Relaxed point defects in SeBa2AgAs (P63/mmc)

Each is one defect in a periodic cell, named by the atoms that it adds and removes. Nearby atoms may have rearranged, and its site needn't be the most stable one. Unless it was free, the lattice is the bulk crystal's, which may come from another functional.

One Ag vacancy (Ag13As14Ba28Se14), relaxed in r2SCAN+rVV10:
69
Lattice="-9.249 -8.0098 0 11.5612 -4.0049 0 0 0 16.5925" pbc="T T T"
Se -4.647 -8.01 0.007
Se 0.012 -8.029 0.007
Se 4.607 -8.017 0.011
Se -2.301 -3.985 0.007
Se 2.314 -3.986 0.011
Se 6.952 -4.016 0.011
Ba -2.324 -9.346 1.911
Ba -4.619 -5.329 1.911
Ba 0.007 -5.35 1.911
Ba 4.624 -5.34 1.909
Ba 2.313 -9.423 1.988
Ba 9.316 -5.3 1.988
Ba 2.244 -1.297 1.988
As -0.055 -10.647 4.148
Ag -4.614 -8 4.148
Ag -0.014 -8.006 4.148
Ag 4.653 -8.004 4.148
As -2.312 -6.675 4.148
As 2.327 -6.698 4.148
As 6.95 -6.651 4.148
As -6.881 -6.644 4.148
Ag -2.308 -4.019 4.148
Ag 2.303 -4.033 4.148
Ag 6.917 -3.983 4.148
As -0.001 -2.734 4.148
As 4.597 -2.671 4.148
Ba 2.313 -9.423 6.308
Ba 9.316 -5.3 6.308
Ba 2.244 -1.297 6.308
Ba -2.324 -9.346 6.385
Ba -4.619 -5.329 6.385
Ba 0.007 -5.35 6.385
Ba 4.624 -5.34 6.387
Se -4.647 -8.01 8.29
Se 0.012 -8.029 8.29
Se 4.607 -8.017 8.285
Se -2.301 -3.985 8.29
Se 2.314 -3.986 8.285
Se 6.952 -4.016 8.285
Se 0 0 8.308
Ba -0.002 -10.683 10.201
Ba -6.938 -6.672 10.201
Ba -2.312 -6.675 10.192
Ba 2.311 -6.677 10.191
Ba 6.939 -6.675 10.191
Ba 0.004 -2.67 10.201
Ba 4.624 -2.668 10.191
As -2.313 -9.344 12.444
As 2.311 -9.343 12.444
Ag -4.623 -8.009 12.444
Ag -0.001 -8.009 12.444
Ag 4.625 -8.007 12.444
As -4.623 -5.34 12.444
As -0.001 -5.341 12.444
As 4.624 -5.34 12.444
As 9.248 -5.342 12.444
Ag -2.313 -4.006 12.444
Ag 2.315 -4.007 12.444
Ag 6.934 -4.006 12.444
As 2.314 -1.335 12.444
Ag 0 0 12.444
Ba -0.002 -10.683 14.687
Ba -6.938 -6.672 14.687
Ba -2.312 -6.675 14.697
Ba 2.311 -6.677 14.698
Ba 6.939 -6.675 14.698
Ba 0.004 -2.67 14.687
Ba 4.624 -2.668 14.698
Se 0 0 16.581
